Relaxed structures from a DFT study of one Sb atom on free-standing graphene with a divacancy rebuilt as three pentagons and three heptagons

They can include metastable forms and reference structures, such as a clean host or a free molecule. Learned potentials proposed many of the starting structures, and made any amorphous part.

A slab (C70Sb, net moment 1 μB), relaxed in r2SCAN+rVV10:
71
Lattice="14.7285 0 0 -7.3642 12.7552 0 0 0 14" pbc="T T F"
C 2.371 2.669 5.95
C 1.124 3.389 5.944
C 3.621 3.436 5.947
C 1.163 4.855 5.937
C 3.629 4.869 5.935
C 2.4 5.579 5.931
C 4.865 5.603 5.939
C -0.022 5.653 5.949
C 2.418 7.016 5.935
C 4.868 7.021 5.929
C 7.341 7.102 5.946
C 3.644 7.727 5.929
C 6.098 7.748 5.926
C 1.214 7.776 5.949
C 6.088 9.149 5.904
C 3.659 9.156 5.927
C 4.877 9.848 5.905
C 2.478 9.91 5.949
C 7.19 10.03 5.905
C 5.089 11.243 5.907
C 6.601 11.436 5.872
C 7.334 12.705 5.902
C 3.748 0.704 6.003
C 6.21 0.707 5.997
C 8.698 0.708 5.997
C 11.241 0.718 6.017
C 2.446 1.235 5.987
C 4.963 1.409 5.988
C 7.442 1.411 5.994
C 9.946 1.416 6.009
C -0.155 2.736 5.978
C 4.905 2.808 5.966
C 7.387 2.833 5.987
C 9.847 2.843 6.009
C 12.249 2.897 6.024
C 6.14 3.528 5.969
C -1.266 3.599 5.986
C 8.603 3.553 5.993
C 11.027 3.596 6.006
C 6.125 4.941 5.955
C -1.263 5.004 5.967
C 8.581 4.98 5.98
C 11.011 5.026 5.987
C -2.495 5.732 5.976
C 7.35 5.674 5.961
C 9.784 5.741 5.981
C -0.016 7.083 5.955
C -2.501 7.152 5.976
C 9.763 7.18 5.977
C -1.242 7.815 5.973
C -3.738 7.888 5.983
C 8.524 7.907 5.959
C -1.227 9.228 5.989
C 1.237 9.203 5.961
C -3.749 9.323 6.003
C 8.477 9.375 5.958
C 0.02 9.923 5.983
C -2.463 9.951 6.01
C -5.001 10.095 6.016
C -2.401 11.349 6.018
C 0.078 11.345 5.994
C 2.583 11.337 5.967
C -1.155 12.05 6.004
C 1.334 12.046 5.989
C 3.878 12.03 5.962
C -3.617 12.058 6.038
C 1.483 0.004 6.116
C -0.74 1.288 6.111
C 12.443 1.507 6.06
C -4.918 11.53 6.066
Sb 0.277 0.486 8.128

A slab (C70Sb), relaxed in r2SCAN+rVV10:
71
Lattice="14.7285 0 0 -7.3642 12.7552 0 0 0 14" pbc="T T F"
C 2.423 1.213 5.748
C -0.177 2.714 5.747
C 2.355 2.657 5.742
C 4.896 2.807 5.749
C 1.108 3.377 5.741
C 3.608 3.432 5.741
C 1.152 4.85 5.741
C 3.617 4.864 5.734
C 6.114 4.939 5.746
C 2.387 5.574 5.735
C 4.855 5.602 5.734
C -0.033 5.653 5.749
C 2.408 7.014 5.736
C 4.86 7.021 5.727
C 3.635 7.729 5.728
C 6.089 7.748 5.736
C 1.204 7.774 5.75
C 3.649 9.156 5.738
C 6.083 9.155 5.747
C 4.871 9.855 5.748
C 1.483 0.02 5.761
C 0.021 0.055 5.778
C 3.743 0.698 5.759
C 6.201 0.705 5.769
C 8.692 0.708 5.779
C 11.241 0.718 5.789
C -0.741 1.303 5.76
C 4.954 1.406 5.759
C 7.436 1.411 5.772
C 9.942 1.416 5.783
C 12.464 1.498 5.781
C 7.38 2.83 5.765
C 9.838 2.842 5.778
C 12.242 2.897 5.774
C 6.127 3.525 5.753
C 8.596 3.55 5.77
C -1.283 3.6 5.757
C 11.022 3.593 5.776
C -1.275 5.002 5.758
C 8.572 4.979 5.767
C 11.003 5.022 5.772
C -2.506 5.732 5.768
C 7.34 5.672 5.757
C 9.773 5.738 5.771
C -0.027 7.078 5.755
C 7.331 7.101 5.757
C -2.512 7.154 5.772
C 9.755 7.176 5.774
C -1.255 7.815 5.767
C -3.749 7.891 5.779
C 8.517 7.903 5.775
C -1.24 9.228 5.774
C 1.226 9.202 5.761
C -3.761 9.327 5.784
C 8.476 9.369 5.794
C 0.01 9.923 5.772
C 2.468 9.909 5.761
C -2.474 9.951 5.781
C 7.191 10.019 5.808
C -5.014 10.103 5.79
C 5.065 11.246 5.809
C 0.066 11.342 5.775
C 2.569 11.337 5.778
C -2.416 11.351 5.78
C -4.951 11.553 5.783
C -1.168 12.05 5.775
C 1.322 12.045 5.777
C 3.86 12.034 5.796
C -3.628 12.06 5.777
C 6.612 11.47 5.979
Sb 6.637 11.513 8.273

A slab (C70Sb, net moment 1 μB), relaxed in r2SCAN+rVV10:
71
Lattice="14.7285 0 0 -7.3642 12.7552 0 0 0 14" pbc="T T F"
C 0.041 0.001 5.907
C 1.505 0.001 5.865
C 3.743 0.699 5.885
C 6.196 0.706 5.907
C 8.678 0.71 5.93
C 2.428 1.213 5.895
C 4.951 1.408 5.906
C 7.425 1.413 5.926
C 4.889 2.808 5.935
C 7.369 2.835 5.948
C -2.476 9.948 5.933
C 0.004 9.921 5.942
C -2.414 11.348 5.904
C 0.061 11.343 5.924
C 2.559 11.337 5.945
C -4.936 11.543 5.894
C -1.169 12.05 5.906
C 1.314 12.046 5.928
C -3.622 12.057 5.884
C 11.213 0.72 5.958
C 9.924 1.42 5.95
C 12.418 1.502 5.999
C 2.353 2.655 5.955
C 9.825 2.845 5.971
C 12.226 2.895 6.016
C 1.103 3.378 6.02
C 3.6 3.431 5.956
C 6.121 3.529 5.954
C -1.288 3.596 6.049
C 8.584 3.555 5.968
C 11.008 3.595 5.997
C 1.146 4.849 6.01
C 3.611 4.866 5.981
C 6.106 4.943 5.981
C -1.283 5.003 6.026
C 8.562 4.982 5.987
C 10.993 5.026 6.002
C -0.04 5.649 6.015
C 2.383 5.576 5.991
C 4.846 5.604 5.988
C -2.513 5.732 6.008
C 7.331 5.676 5.994
C 9.767 5.741 5.995
C 2.403 7.015 5.988
C 4.852 7.024 6.001
C -0.033 7.08 5.992
C 7.324 7.107 6.014
C -2.518 7.152 5.99
C 9.748 7.18 5.995
C 3.628 7.73 5.993
C -1.258 7.813 5.979
C 1.198 7.774 5.98
C 6.082 7.753 6.019
C -3.754 7.89 5.983
C 8.51 7.907 6.01
C -1.243 9.226 5.951
C 1.22 9.201 5.96
C 3.644 9.161 5.985
C 6.076 9.16 6.039
C -3.764 9.325 5.955
C 8.468 9.377 6.018
C 2.461 9.911 5.961
C 4.862 9.861 6.004
C -5.012 10.101 5.954
C 5.054 11.253 5.992
C 3.848 12.036 5.955
C 13.965 1.284 6.124
C -0.181 2.733 6.074
C 7.183 10.023 6.069
C 6.601 11.472 6.121
Sb 6.786 12.744 8.135
